Relaxed structures from a DFT study of AlCl3 adsorbed on Si(100)-(2×1), with one NH2 and one H on each dimer, and every NH2 on the same side of the row

They can include metastable forms and reference structures, such as a clean host or a free molecule. Learned potentials proposed many of the starting structures, and made any amorphous part.

A slab (AlCl3H28N4Si56), relaxed in r2SCAN+rVV10 with the first 32 atoms held:
92
Lattice="10.8715 0 0 0 10.8715 0 0 0 32" pbc="T T F"
H 0.806 0.806 5.006
H 6.239 0.804 5
H 1.912 1.912 5.006
H 7.35 1.914 5
H 3.524 3.524 5.006
H 8.957 3.522 5
H 4.63 4.63 5.006
H 10.068 4.632 5
H 0.804 6.239 5
H 6.242 6.242 5.006
H 7.348 7.348 5.006
H 1.914 7.35 5
H 3.522 8.957 5
H 8.959 8.959 5.006
H 4.632 10.068 5
H 10.066 10.066 5.006
Si 0 0 5.928
Si 5.436 0 5.928
Si 2.718 2.718 5.928
Si 8.154 2.718 5.928
Si 0 5.436 5.928
Si 5.436 5.436 5.928
Si 2.718 8.154 5.928
Si 8.154 8.154 5.928
Si 4.077 1.359 7.287
Si 9.513 1.359 7.287
Si 1.359 4.077 7.287
Si 6.795 4.077 7.287
Si 4.077 6.795 7.287
Si 9.513 6.795 7.287
Si 1.359 9.513 7.287
Si 6.795 9.513 7.287
Si 8.131 0.026 8.646
Si 5.466 2.699 8.643
Si 10.845 2.741 8.641
Si 8.167 5.413 8.646
Si 2.697 5.462 8.645
Si 0.026 8.138 8.644
Si 5.413 8.174 8.645
Si 2.74 10.838 8.641
Si 1.348 1.343 9.904
Si 4.093 4.088 9.917
Si 6.784 6.791 9.931
Si 9.518 9.522 9.922
Si 6.8 1.367 10.088
Si 9.504 4.074 10.079
Si 1.366 6.806 10.082
Si 4.076 9.502 10.085
Si 2.745 2.683 11.183
Si 8.172 8.141 11.223
Si 10.867 0.01 11.259
Si 5.426 5.444 11.278
Si 8.156 2.724 11.503
Si 10.869 5.441 11.455
Si 2.724 8.148 11.507
Si 5.442 10.862 11.467
Si 1.441 3.97 12.619
Si 4.009 1.419 12.706
Si 9.449 6.865 12.725
Si 6.886 9.432 12.688
Si 1.285 9.591 12.737
Si 9.587 1.297 12.77
Si 6.725 4.162 12.755
Si 4.161 6.741 12.805
Si 2.218 0.517 13.946
Si 4.944 3.182 13.949
Si 3.207 4.864 13.889
Si 10.356 8.67 13.937
Si 0.534 2.255 13.958
Si 7.662 5.958 13.97
Si 5.984 7.704 14.012
Si 8.62 10.379 13.973
H 2.599 0.144 15.343
H 5.303 2.757 15.326
H 8.096 5.58 15.348
H 10.74 8.277 15.331
N 8.008 10.841 15.519
N 0.254 2.896 15.565
H 1.613 4.584 15.607
N 2.463 5.176 15.56
H 2.128 6.138 15.617
N 5.751 8.352 15.603
H 5.191 9.191 15.685
H 10.191 3.201 15.806
H 7.453 10.145 16.005
H 8.603 0.468 16.166
H 0.682 2.424 16.352
H 5.531 7.706 16.352
Cl 5.432 5.313 16.947
Al 3.386 4.781 17.231
Cl 3.111 2.686 17.474
Cl 2.379 6.009 18.622

A slab (AlCl3H28N4Si56), relaxed in r2SCAN+rVV10 with the first 32 atoms held:
92
Lattice="10.8715 0 0 0 10.8715 0 0 0 32" pbc="T T F"
H 0.806 0.806 5.006
H 6.239 0.804 5
H 1.912 1.912 5.006
H 7.35 1.914 5
H 3.524 3.524 5.006
H 8.957 3.522 5
H 4.63 4.63 5.006
H 10.068 4.632 5
H 0.804 6.239 5
H 6.242 6.242 5.006
H 7.348 7.348 5.006
H 1.914 7.35 5
H 3.522 8.957 5
H 8.959 8.959 5.006
H 4.632 10.068 5
H 10.066 10.066 5.006
Si 0 0 5.928
Si 5.436 0 5.928
Si 2.718 2.718 5.928
Si 8.154 2.718 5.928
Si 0 5.436 5.928
Si 5.436 5.436 5.928
Si 2.718 8.154 5.928
Si 8.154 8.154 5.928
Si 4.077 1.359 7.287
Si 9.513 1.359 7.287
Si 1.359 4.077 7.287
Si 6.795 4.077 7.287
Si 4.077 6.795 7.287
Si 9.513 6.795 7.287
Si 1.359 9.513 7.287
Si 6.795 9.513 7.287
Si 8.134 0.019 8.643
Si 5.455 2.69 8.645
Si 10.852 2.745 8.643
Si 8.184 5.418 8.644
Si 2.692 5.457 8.643
Si 0.017 8.127 8.649
Si 5.413 8.176 8.638
Si 2.739 10.858 8.644
Si 1.362 1.373 9.926
Si 4.062 4.066 9.92
Si 6.805 6.808 9.914
Si 9.506 9.507 9.929
Si 6.798 1.353 10.077
Si 9.534 4.092 10.083
Si 1.347 6.777 10.087
Si 4.073 9.509 10.07
Si 5.455 5.417 11.199
Si 0.017 10.862 11.224
Si 2.699 2.736 11.277
Si 8.147 8.156 11.267
Si 8.183 2.715 11.449
Si 0.01 5.43 11.533
Si 2.705 8.148 11.46
Si 5.441 10.851 11.468
Si 9.609 1.292 12.69
Si 4.004 1.399 12.698
Si 6.756 4.142 12.683
Si 4.163 6.718 12.662
Si 1.276 9.56 12.723
Si 1.412 3.986 12.841
Si 9.446 6.884 12.757
Si 6.848 9.444 12.763
Si 2.237 0.457 13.929
Si 4.987 3.172 13.873
Si 3.323 4.898 13.891
Si 7.643 5.93 13.927
Si 10.318 8.719 13.944
Si 8.625 10.445 13.944
Si 0.506 2.123 14.025
Si 5.919 7.603 13.95
H 2.628 0.09 15.327
H 5.311 2.87 15.304
H 7.934 5.546 15.341
H 10.668 8.435 15.36
N 8.172 0.216 15.484
N 5.349 7.713 15.608
N 0.04 2.252 15.696
N 3.32 5.384 15.689
Cl 0.035 5.592 15.693
H 4.059 6.112 15.772
H 4.602 8.365 15.823
H 8.87 0.796 15.937
H 10.475 3.12 15.986
H 3.685 4.585 16.209
H 7.699 10.503 16.157
H 6.046 7.754 16.341
H 0.742 2.004 16.381
Al 1.832 5.995 16.766
Cl 2.184 8.074 17.042
Cl 1.973 4.786 18.5

A slab (AlCl3H28N4Si56), relaxed in r2SCAN+rVV10 with the first 32 atoms held:
92
Lattice="10.8715 0 0 0 10.8715 0 0 0 32" pbc="T T F"
H 0.806 0.806 5.006
H 6.239 0.804 5
H 1.912 1.912 5.006
H 7.35 1.914 5
H 3.524 3.524 5.006
H 8.957 3.522 5
H 4.63 4.63 5.006
H 10.068 4.632 5
H 0.804 6.239 5
H 6.242 6.242 5.006
H 7.348 7.348 5.006
H 1.914 7.35 5
H 3.522 8.957 5
H 8.959 8.959 5.006
H 4.632 10.068 5
H 10.066 10.066 5.006
Si 0 0 5.928
Si 5.436 0 5.928
Si 2.718 2.718 5.928
Si 8.154 2.718 5.928
Si 0 5.436 5.928
Si 5.436 5.436 5.928
Si 2.718 8.154 5.928
Si 8.154 8.154 5.928
Si 4.077 1.359 7.287
Si 9.513 1.359 7.287
Si 1.359 4.077 7.287
Si 6.795 4.077 7.287
Si 4.077 6.795 7.287
Si 9.513 6.795 7.287
Si 1.359 9.513 7.287
Si 6.795 9.513 7.287
Si 8.13 0.026 8.641
Si 5.459 2.694 8.644
Si 10.846 2.741 8.639
Si 8.176 5.416 8.646
Si 2.7 5.462 8.642
Si 0.022 8.135 8.647
Si 5.411 8.172 8.643
Si 2.74 10.847 8.647
Si 1.348 1.357 9.915
Si 4.083 4.083 9.919
Si 6.79 6.794 9.925
Si 9.512 9.525 9.921
Si 6.791 1.351 10.082
Si 9.516 4.078 10.079
Si 1.377 6.807 10.08
Si 4.069 9.495 10.083
Si 2.713 2.721 11.216
Si 8.144 8.169 11.231
Si 0.008 10.867 11.249
Si 5.447 5.425 11.257
Si 8.162 2.706 11.471
Si 0.018 5.448 11.461
Si 2.722 8.152 11.517
Si 5.428 10.848 11.473
Si 9.592 1.295 12.725
Si 3.985 1.416 12.682
Si 1.433 4.009 12.717
Si 6.743 4.125 12.733
Si 9.454 6.883 12.682
Si 4.163 6.706 12.768
Si 6.873 9.451 12.752
Si 1.286 9.593 12.763
Si 2.2 0.539 13.947
Si 4.96 3.145 13.926
Si 3.271 4.859 13.941
Si 7.723 5.907 13.925
Si 6.009 7.597 13.943
Si 10.344 8.662 13.939
Si 0.506 2.246 13.969
Si 8.675 10.389 13.98
H 5.291 2.655 15.292
H 8.208 5.579 15.295
Cl 2.716 8.156 15.32
H 2.591 0.25 15.356
H 10.625 8.275 15.352
N 0.236 2.775 15.607
N 8.421 10.838 15.633
H 10.453 3.538 15.733
N 2.899 5.293 15.689
N 5.572 7.937 15.699
H 1.945 5.643 15.763
H 5.241 8.895 15.806
H 7.798 0.718 15.89
H 0.013 2.05 16.277
H 2.956 4.453 16.265
H 6.394 7.819 16.289
Al 4.114 6.728 16.42
H 8.517 10.166 16.378
Cl 5.687 5.158 16.651
Cl 3.644 7.229 18.433

A slab (H28N4Si56), relaxed in r2SCAN+rVV10 with the first 32 atoms held:
88
Lattice="10.8715 0 0 0 10.8715 0 0 0 28" pbc="T T F"
H 0.806 0.806 5.006
H 6.239 0.804 5
H 1.912 1.912 5.006
H 7.35 1.914 5
H 3.524 3.524 5.006
H 8.957 3.522 5
H 4.63 4.63 5.006
H 10.068 4.632 5
H 0.804 6.239 5
H 6.242 6.242 5.006
H 7.348 7.348 5.006
H 1.914 7.35 5
H 3.522 8.957 5
H 8.959 8.959 5.006
H 4.632 10.068 5
H 10.066 10.066 5.006
Si 0 0 5.928
Si 5.436 0 5.928
Si 2.718 2.718 5.928
Si 8.154 2.718 5.928
Si 0 5.436 5.928
Si 5.436 5.436 5.928
Si 2.718 8.154 5.928
Si 8.154 8.154 5.928
Si 4.077 1.359 7.287
Si 9.513 1.359 7.287
Si 1.359 4.077 7.287
Si 6.795 4.077 7.287
Si 4.077 6.795 7.287
Si 9.513 6.795 7.287
Si 1.359 9.513 7.287
Si 6.795 9.513 7.287
Si 8.132 0.024 8.645
Si 5.46 2.696 8.643
Si 10.848 2.741 8.645
Si 8.176 5.411 8.641
Si 2.695 5.459 8.644
Si 0.024 8.133 8.644
Si 5.413 8.177 8.643
Si 2.736 10.851 8.644
Si 1.354 1.358 9.925
Si 4.079 4.078 9.919
Si 6.794 6.79 9.915
Si 9.517 9.517 9.921
Si 6.799 1.364 10.084
Si 9.509 4.075 10.083
Si 1.358 6.795 10.081
Si 4.074 9.514 10.078
Si 2.725 2.713 11.234
Si 5.44 5.433 11.24
Si 8.166 8.139 11.225
Si 10.868 0.004 11.254
Si 5.439 0 11.472
Si 8.161 2.715 11.493
Si 0.004 5.427 11.477
Si 2.724 8.149 11.478
Si 4.016 1.434 12.726
Si 1.45 4.01 12.718
Si 6.721 4.148 12.732
Si 4.164 6.73 12.729
Si 9.448 6.863 12.725
Si 6.879 9.434 12.693
Si 1.289 9.576 12.725
Si 9.595 1.296 12.759
Si 2.222 0.499 13.93
Si 4.924 3.23 13.949
Si 7.645 5.948 13.939
Si 10.353 8.671 13.932
Si 0.543 2.23 13.973
Si 3.232 4.954 13.966
Si 5.957 7.677 13.961
Si 8.622 10.382 13.957
H 2.592 0.129 15.336
H 5.294 2.855 15.349
H 8.022 5.576 15.341
H 10.732 8.289 15.332
N 8.004 10.844 15.509
N 0.313 2.721 15.633
N 2.897 5.454 15.603
N 5.661 8.219 15.597
H 2.409 6.335 15.702
H 5.085 9.048 15.679
H 10.515 3.456 15.819
H 7.491 10.138 16.023
H 8.571 0.53 16.129
H 2.433 4.76 16.179
H 5.306 7.515 16.233
H 0.231 1.998 16.335
